Relaxed structures: amorphous Sn46In27Zr27 oxide

A learned potential made each cell by melting and quenching, and DFT then relaxed it at 0 K.

A cell of the glass, with its volume free (In10O65Sn16Zr9), relaxed in r2SCAN+rVV10:
100
Lattice="10.9037 0 0 0 10.9037 0 0 0 10.9037" pbc="T T T"
O 6.732 2.905 0.176
Sn 2.131 3.007 0.27
Sn 9.747 0.947 0.574
O 6.2 8.219 0.602
O 3.283 4.639 0.771
O 0.753 7.317 0.808
O 8.363 4.677 0.859
In 10.196 5.614 0.922
In 7.201 10.045 0.947
O 2.386 1.08 1.091
O 3.48 9.406 1.238
O 0.74 4.073 1.256
O 8.812 7.247 1.255
Zr 7.003 6.497 1.496
Sn 4.349 0.481 1.555
O 4.391 2.461 1.814
O 5.693 4.692 1.804
O 8.258 1.614 1.903
O 9.132 10.115 1.915
Sn 7.423 3.418 2.078
In 1.954 5.665 2.055
O 10.773 1.492 2.243
In 10.309 8.364 2.241
O 5.901 10.514 2.553
In 1.485 0.577 2.95
O 0.048 6.237 2.915
O 1.184 9.397 2.879
O 3.208 6.869 3.115
Sn 3.067 8.811 3.122
Sn 4.575 3.714 3.347
O 7.709 5.159 3.27
O 6.493 7.529 3.255
In 9.285 0.693 3.524
O 6.362 2.597 3.568
O 3.444 10.889 3.56
O 2.639 4.438 3.806
O 9.437 8.006 4.152
O 5.067 5.323 4.417
In 6.031 9.361 4.369
O 7.75 10.657 4.639
O 1.718 1.645 4.836
Zr 6.923 6.258 4.799
O 4.14 8.45 4.834
O 10.824 4.338 4.873
Sn 10.509 6.404 4.853
O 10.469 10.459 4.897
O 8.867 2.158 5.042
O 4.271 2.705 5.118
Sn 6.874 1.593 5.215
Zr 3.532 6.403 5.287
O 1.486 7.136 5.293
Sn 1.666 3.583 5.419
O 5.465 0.207 5.64
Sn 3.565 0.819 5.552
O 8.728 5.713 5.635
Sn 8.934 9.23 5.711
O 7.2 8.18 5.788
O 6.793 3.311 6.245
Zr 9.158 3.813 6.252
O 2.286 10.327 6.263
In 0.285 0.591 6.496
O 2.933 4.691 6.53
O 5.576 5.892 6.622
O 10.282 7.834 6.629
O 0.413 2.613 6.908
Zr 1.514 8.511 6.928
Zr 4.933 3.726 7.154
O 8.938 10.598 7.228
O 3.704 1.84 7.348
O 10.664 5.05 7.326
O 3.127 7.31 7.253
O 0.474 10.028 8.017
O 8.965 3.094 8.087
O 7.949 5.658 8.212
Sn 9.829 6.59 8.323
Sn 6.136 6.476 8.498
O 0.955 7.402 8.734
O 5.631 8.332 8.697
O 6.121 3.523 8.752
O 4.391 5.183 8.828
Zr 0.03 3.438 8.871
Sn 2.635 6.143 8.885
Sn 9.573 9.935 9.023
In 3.006 0.908 9.052
O 8.972 8.099 9.237
O 1.691 4.502 9.421
O 3.014 9.811 9.37
O 1.213 1.901 9.632
Zr 7.969 3.941 9.729
O 9.917 5.153 9.787
O 3.803 2.5 10.088
O 8.333 0.04 10.265
Sn 4.65 8.873 10.338
O 9.682 2.632 10.406
O 6.429 5.669 10.39
O 3.26 7.357 10.364
In 1.548 8.806 10.538
O 10.872 10.256 10.643
Zr 5.046 4 10.723
O 5.33 10.792 10.769

A cell of the glass, with its volume free (In10O67Sn16Zr10), relaxed in r2SCAN+rVV10:
103
Lattice="10.9238 0 0 0 10.9238 0 0 0 10.9238" pbc="T T T"
Sn 10.719 9.804 0.125
O 5.859 10.279 0.063
In 0.568 3.703 0.257
O 1.034 0.492 0.375
O 2.232 5.469 0.421
Zr 8.693 6.574 0.718
O 4.298 7.952 0.752
Sn 6.811 3.667 0.864
O 10.346 5.233 1.14
O 9.791 8.314 1.119
In 3.735 2.415 1.301
Sn 4.102 5.932 1.293
In 8.577 1.075 1.357
Zr 6.147 8.751 1.591
O 10.349 2.462 1.754
O 5.076 4.126 1.941
O 10.264 10.726 2.006
O 7.911 5.077 2.051
O 7.591 10.253 2.056
O 2.855 0.588 2.215
Sn 0.964 1.214 2.268
O 1.932 3.103 2.323
O 5.68 6.759 2.366
O 7.511 2.541 2.457
O 5.074 1.511 2.618
O 7.923 7.706 2.7
In 9.882 4.224 2.951
Sn 9.121 9.332 2.968
O 3.326 5.973 3.238
O 5.283 9.307 3.322
Zr 4.158 0.017 3.691
Sn 7.11 6.072 3.675
O 10.704 8.417 3.777
O 2.852 9.221 3.76
O 0.578 5.272 3.928
Zr 6.129 2.565 4.02
In 2.404 4.256 4.043
O 0.83 0.526 4.114
In 4.214 7.615 4.168
O 8.938 5.707 4.512
O 8.919 10.66 4.578
O 9.691 3.058 4.655
O 6.834 4.377 4.748
Sn 1.21 9.514 4.72
O 5.827 0.7 4.805
O 4.227 3.164 4.834
Sn 10.649 6.701 5.006
O 6.133 7.06 5.082
In 10.43 1.278 5.539
O 1.476 7.608 5.523
O 1.682 2.981 5.62
O 3.383 0.315 5.663
O 7.491 2.176 5.74
Sn 7.461 0.177 5.886
Zr 8.467 3.98 6.057
O 9.564 7.942 6.22
O 4.177 8.08 6.272
O 6.31 9.603 6.392
O 0.544 10.39 6.365
Zr 3.618 2.365 6.573
O 10.339 5.246 6.635
Zr 6.299 7.54 7.041
Sn 4.346 9.994 7.053
O 9.051 0.235 7.232
O 10.088 2.655 7.188
O 2.476 5.11 7.187
Sn 0.809 3.908 7.256
O 7.628 5.834 7.306
In 2.439 7.332 7.322
Sn 10.209 9.407 7.56
O 4.641 0.944 7.765
O 2.105 2.44 8.017
O 5.188 6.232 8.005
In 9.431 6.612 8.001
O 7.764 3.398 8.119
O 4.657 3.558 8.115
O 2.744 9.427 8.11
O 0.391 7.708 8.245
O 8.34 8.568 8.294
Sn 6.293 4.735 8.728
O 5.447 8.983 8.674
O 7.056 0.544 8.823
Zr 8.896 1.82 8.918
O 0.197 10.418 9.07
O 0.891 4.775 9.239
Zr 3.144 4.619 9.251
O 2.814 6.821 9.29
Zr 1.608 1.027 9.45
Sn 5.276 0.883 9.701
O 10.739 2.227 9.715
Sn 7.292 9.572 9.675
O 9.854 6.573 9.995
In 3.49 8.889 10.039
O 3.425 0.216 10.108
Sn 0.962 6.732 10.182
O 4.718 5.1 10.397
O 7.366 5.102 10.425
O 8.927 10.674 10.437
O 2.48 2.849 10.517
O 8.118 2.43 10.739
O 5.386 2.479 10.803
O 7.286 7.935 10.9
O 1.396 8.554 10.914

A cell of the glass, with its volume free (In8O64Sn16Zr10), relaxed in r2SCAN+rVV10:
98
Lattice="10.7956 0 0 0 10.7956 0 0 0 10.7956" pbc="T T T"
O 3.433 9.057 0.108
O 8.586 7.415 0.161
O 1.038 10.518 0.216
Zr 4.74 7.39 0.261
O 8.663 1.873 0.388
O 9.468 4.487 0.432
O 3.392 5.677 0.43
O 3.755 3.099 0.507
O 6.019 0.801 0.653
Zr 9.872 0.274 0.85
Zr 2.161 1.686 1.119
Zr 5.178 4.54 1.122
O 0.56 6.999 1.194
O 5.764 8.82 1.316
O 1.377 4.173 1.417
Zr 4.607 10.409 1.475
Zr 1.629 9.012 1.635
O 5.922 6.33 1.66
O 0.181 1.747 1.758
Sn 7.21 1.974 1.779
O 10.325 9.355 1.847
Sn 9.336 7.658 1.911
Sn 10.284 3.613 1.999
O 3.165 7.61 2.023
Sn 2.247 5.837 2.167
O 2.659 10.676 2.213
O 5.602 2.969 2.394
O 8.193 0.475 2.637
O 8.307 3.511 2.686
O 4.008 4.954 2.95
O 8.068 8.638 3.147
In 6.231 7.747 3.187
O 5.053 0.579 3.349
O 2.547 2.403 3.266
O 9.535 6.182 3.284
O 1.186 8.329 3.666
O 4.577 8.726 3.931
Sn 4.469 2.464 3.99
O 10.54 3.733 4.02
O 1.588 5.716 4.112
O 10.299 0.142 4.172
Zr 8.248 4.69 4.353
O 6.807 6.088 4.37
Sn 8.431 10.274 4.461
O 6.312 3.49 4.694
Sn -0.001 7.049 4.686
Sn 1.621 3.667 4.796
In 4.938 5.234 4.911
In 2.942 7.982 4.966
O 2.676 10.177 5.12
Sn 4.769 10.373 5.121
O 3.55 3.703 5.355
O 9.452 8.518 5.411
O 6.662 9.593 5.441
Sn 0.903 0.102 5.481
O 5.011 1.458 5.833
O 8.019 0.991 5.932
O 1.337 1.996 6.013
O 9.518 5.965 5.979
O 8.455 3.627 6.07
O 4.151 6.655 6.153
O 1.284 7.534 6.198
Sn 6.694 2.542 6.462
O 1.044 4.615 6.669
O 4.35 9.329 6.851
Sn 8.82 7.652 7.106
O 10.626 10.489 7.092
O 5.863 4.292 7.201
Sn 9.951 4.255 7.223
O 6.88 7.198 7.279
Sn 6.201 9.16 7.596
Sn 1.629 6.497 7.838
In 8.89 0.683 7.861
O 8.115 9.427 7.905
Zr 5.265 5.951 8.008
In 1.592 1.981 8.122
O 2.138 0.017 8.244
O 10.124 2.505 8.204
O 7.156 2.037 8.415
O 3.275 5.548 8.424
O 10.354 7.541 8.394
O 8.822 5.102 8.624
O 3.612 2.807 8.711
O 2.086 8.213 8.818
O 5.341 10.771 8.756
In 0.455 9.585 8.915
Sn 3.586 9.667 8.934
O 5.046 8.085 9.036
O 0.866 5.274 9.259
O 9.626 10.666 9.684
Zr 5.117 1.834 9.784
In 8.312 3.399 9.783
Zr 2.591 4.206 9.94
O 5.516 5.653 9.98
O 1.396 2.529 10.137
In 10.03 6.193 10.161
O 3.638 0.702 10.685
O 6.436 3.274 10.774

A cell of the glass, with its volume free (In10O65Sn16Zr9), relaxed in r2SCAN+rVV10:
100
Lattice="10.8872 0 0 0 10.8872 0 0 0 10.8872" pbc="T T T"
Sn 6.461 4.919 0.011
O 7.716 6.81 0.068
O 7.473 9.477 0.065
In 9.495 5.616 0.337
Sn 1.263 3.265 0.41
O 1.992 7.11 0.481
O 10.183 3.648 0.585
Zr 2.592 9.099 0.587
O 0.729 10.023 0.651
Zr 4.102 1.374 0.776
Sn 9.568 9.981 0.801
O 6.328 3.026 0.913
In 6.023 8.054 0.852
O 2.109 1.861 1.587
In 7.844 1.74 1.837
O 4.186 7.793 1.811
O 3.586 10.533 1.816
O 9.549 8.341 1.906
O 6.669 5.58 2.032
O 1.701 4.647 2.056
O 9.513 0.497 2.318
O 9.516 5.645 2.387
O 6.547 0.323 2.507
O 4.445 2.297 2.502
Zr 2.863 6.559 2.515
O 2.038 8.557 2.684
O 6.864 8.321 2.781
In 5.93 3.802 2.893
Sn 8.087 6.806 3.074
Zr 2.688 2.972 3.22
O 3.99 4.752 3.161
O 8.015 3.165 3.37
In 0.055 8.536 3.442
O 0.402 2.745 3.465
In 0.065 4.777 3.548
Sn 2.845 10.275 3.671
O 0.757 10.509 3.808
Sn 6.836 9.935 3.98
Zr 10.343 1.119 4.103
O 0.855 6.637 4.226
O 4.84 9.844 4.338
O 3.082 1.229 4.451
O 3.642 6.74 4.531
O 9.269 7.699 4.491
O 7.398 5.76 4.725
O 8.487 10.714 4.86
O 5.787 3.582 4.992
O 2.584 3.724 5.168
Sn 8.091 3.86 5.252
Sn 4.236 4.906 5.316
O 9.961 4.86 5.45
O 2.671 9.186 5.366
Zr 4.49 8.241 5.585
O 6.572 8.397 5.559
O 9.255 2.252 5.69
O 0.89 1.434 5.776
Sn 10.427 6.85 5.983
O 10.612 9.048 6.305
Zr 2.932 1.843 6.394
O 5.08 6.309 6.563
Sn 7.102 6.618 6.567
In 9.082 10.369 6.841
Sn 10.813 2.583 7.027
O 7.279 4.384 7.039
O 4.175 3.675 7.094
In 1.617 9.021 7.103
O 1.038 6.901 7.329
O 8.899 7.044 7.284
O 4.767 1.247 7.484
O 4.18 8.741 7.582
O 2.357 0.118 7.663
O 1.852 2.952 7.76
Sn 6.006 2.978 7.808
O 10.124 0.906 8.036
O 7.5 9.82 8.07
O 9.957 3.844 8.188
O 6.644 7.169 8.465
O 7.507 1.909 8.586
O 3.159 6.129 8.601
Zr 4.074 10.544 8.751
Sn 3.173 4.109 8.897
Sn 4.744 7.246 8.93
O 1.803 8.783 9.238
O 5.32 4.104 9.311
In 8.493 7.974 9.274
Sn 1.3 6.754 9.434
In 0.744 10.871 9.492
Sn 7.287 0.13 9.633
Zr 9.345 2.724 9.687
O 9.746 9.703 9.668
O 10.267 6.875 9.85
O 1.451 4.747 9.868
O 5.402 0.618 10.104
O 0.386 1.933 10.055
O 8.154 4.323 10.108
O 4.519 8.877 10.163
O 2.87 0.115 10.282
O 3.226 2.942 10.52
O 5.06 6.316 10.705
O 8.607 1.033 10.851

A cell of the glass, with its volume free (In10O65Sn16Zr9), relaxed in r2SCAN+rVV10:
100
Lattice="10.9209 0 0 0 10.9209 0 0 0 10.9209" pbc="T T T"
O 0.873 1.561 0.072
O 6.152 3.602 0.246
O 0.459 4.344 0.172
O 8.293 1.007 0.448
Zr 4.56 10.2 0.401
O 2.541 10.655 0.375
O 10.528 10.015 0.625
In 4.09 3.692 0.724
O 5.582 6.596 0.792
Sn 8.528 9.835 0.855
O 3.47 8.213 1.01
In 1.279 8.626 1.068
O 9.328 3.366 1.173
O 6.476 9.994 1.221
O 8.2 5.75 1.436
O 0.18 6.976 1.37
Zr 10.305 5.287 1.666
Sn 1.713 0.892 1.776
O 2.947 2.425 2.077
Sn 8.747 1.865 2.279
Sn 4.054 6.843 2.337
O 4.34 10.794 2.411
O 4.064 4.863 2.52
O 8.41 8.414 2.453
O 10.891 1.486 2.636
O 6.698 2.009 2.713
O 1.624 9.988 2.729
O 8.482 10.859 2.951
O 0.754 4.813 3.116
Sn 7.602 6.623 3.105
Zr 6.138 10.874 3.085
O 5.642 7.287 3.495
In 2.52 3.868 3.571
O 2.495 7.333 3.64
O 9.443 5.693 3.713
O 6.968 4.8 3.868
O 9.101 2.568 4.19
Sn 5.991 3.105 4.24
O 10.686 8.065 4.184
Zr 9.023 9.286 4.329
Zr 1.652 9.124 4.54
Sn 10.764 1.439 4.636
Zr 0.369 6.174 4.631
O 6.538 9.648 4.638
O 1.663 2.287 4.82
O 4.117 3.21 4.793
O 10.813 10.397 4.796
O 5.517 1.091 4.869
O 7.891 7.469 4.966
In 8.597 4.381 5.266
O 2.068 5.075 5.336
Sn 5.933 7.854 5.483
O 2.632 10.589 5.461
Sn 3.58 1.362 5.59
O 4.027 8.341 5.931
O 6.864 3.256 6.035
O 8.58 10.529 5.98
O 1.335 7.547 6.149
O 10.453 4.93 6.225
O 5.181 5.95 6.24
O 10.466 1.954 6.542
Zr 3.12 6.433 6.521
In 6.585 10.89 6.541
In 1.24 3.528 6.719
O 2.929 2.389 7.153
O 7.919 5.358 7.15
O 6.495 8.717 7.245
O 4.69 0.414 7.273
Sn 6.097 4.599 7.442
Sn 9.532 0.465 7.533
O 9.451 7.404 7.735
O 2.725 4.959 7.847
In 3.74 9.495 7.821
O 0.033 10.03 7.912
In 0.541 8.01 8.138
O 7.634 0.838 8.151
Zr 9.644 5.201 8.348
O 3.04 7.54 8.271
O 5.539 3.03 8.504
O 0.306 3.617 8.638
Zr 7.733 7.75 8.617
O 2.558 0.161 8.7
Sn 3.879 1.74 8.795
O 5.972 6.045 9.035
O 0.435 6.129 8.978
O 10.139 1.031 9.314
O 8.639 3.526 9.391
Sn 1.804 4.761 9.63
O 4.85 9.086 9.63
In 7.03 1.997 9.85
O 8.463 6.141 9.784
Sn 0.847 10.748 9.799
O 1.33 8.794 9.893
O 2.98 3.055 10.003
In 4.228 7.132 10.025
O 8.127 9.027 9.99
O 5.089 1.013 10.287
Sn 10.281 2.731 10.372
Sn 6.943 5.387 10.851
O 3.148 5.567 10.871

A cell of the glass, with its volume free (In8O64Sn16Zr10), relaxed in r2SCAN+rVV10:
98
Lattice="10.7986 0 0 0 10.7986 0 0 0 10.7986" pbc="T T T"
O 8.376 0.694 0.054
O 3.824 4.215 0.144
In 2.432 10.077 0.206
Sn 9.568 9.831 0.378
Sn 9.053 6.448 0.475
In 5.835 4.902 0.648
O 0.44 0.1 0.814
O 3.208 1.188 0.759
O 10.419 7.981 0.825
Zr 6.505 0.92 0.888
Sn 1.82 4.726 0.965
O 6.194 9.773 0.968
O 3.532 8.558 1.072
O 6.077 2.921 1.242
O 10.595 5.364 1.458
O 5.748 6.799 1.637
O 9.742 2.79 1.837
O 1.729 3.11 2.186
Sn 0.289 1.501 2.26
O 9.036 9.57 2.265
O 8.486 6.781 2.409
O 7.664 1.293 2.621
O 2.602 5.756 2.556
Zr 3.42 1.943 2.749
O 5.157 0.866 2.757
O 7.599 4.426 2.839
In 3.071 7.768 2.861
Sn 9.563 4.437 2.96
Sn 10.076 7.933 2.976
O 1.891 0.634 3.093
O 4.566 3.661 3.167
Zr 6.537 2.784 3.347
O 1.104 8.523 3.324
Zr 6.604 7.301 3.35
O 6.328 9.2 3.88
In 8.189 10.499 3.908
O 10.231 0.523 4.055
Sn 3.578 5.048 4.24
O 4.686 6.77 4.193
O 10.285 6.18 4.325
O 3.463 9.202 4.384
O 10.442 3.622 4.528
O 8.879 8.474 4.592
In 1.485 10.09 4.651
Sn 5.017 10.55 4.661
O 3.774 1.359 4.797
O 2.241 3.698 4.886
O 6.748 0.83 5.041
O 7.187 6.29 5.064
O 6.918 3.525 5.278
O 2.318 6.371 5.385
In 10.509 1.885 5.632
Zr 0.784 4.98 5.804
O 4.461 4.167 5.884
Sn 8.978 6.855 5.873
O 1.473 0.804 6.1
Sn 6.144 5.166 6.424
Zr 3.517 7.873 6.357
Zr 3.212 2.507 6.452
O 1.727 9.077 6.564
O 4.718 9.699 6.57
Sn 6.937 2.072 6.688
O 9.561 5.086 6.728
O 1.035 3.108 6.814
O 8.93 1.913 6.862
O 5.006 1.667 7.08
O 4.737 6.4 7.158
O 9.788 8.016 7.267
O 7.495 6.475 7.607
O 6.839 3.873 7.881
O 1.131 5.299 7.889
Sn 1.437 10.593 7.914
O 7.138 0.509 7.987
O 2.763 7.404 8.164
O 3.421 3.658 8.342
Sn 5.183 10.743 8.345
O 2.968 1.043 8.391
O 0.235 1.245 8.633
Sn 8.471 4.901 8.561
Sn 0.604 3.367 8.702
Zr 8.108 8.255 8.664
In 0.737 7.313 8.763
O 6.265 8.959 8.811
In 8.962 1.121 8.883
Zr 3.537 5.679 8.948
O 9.503 3.344 9.221
O 9.375 9.755 9.187
O 9.674 6.45 9.352
O 1.193 9.319 9.439
O 4.074 9.674 9.669
O 5.372 1.399 9.881
O 5.112 6.344 9.934
Sn 3.585 2.39 9.972
O 1.943 6.089 10.3
O 1.552 3.141 10.372
O 7.757 5.075 10.526
O 7.786 7.921 10.618
Zr 5.381 8.342 10.708
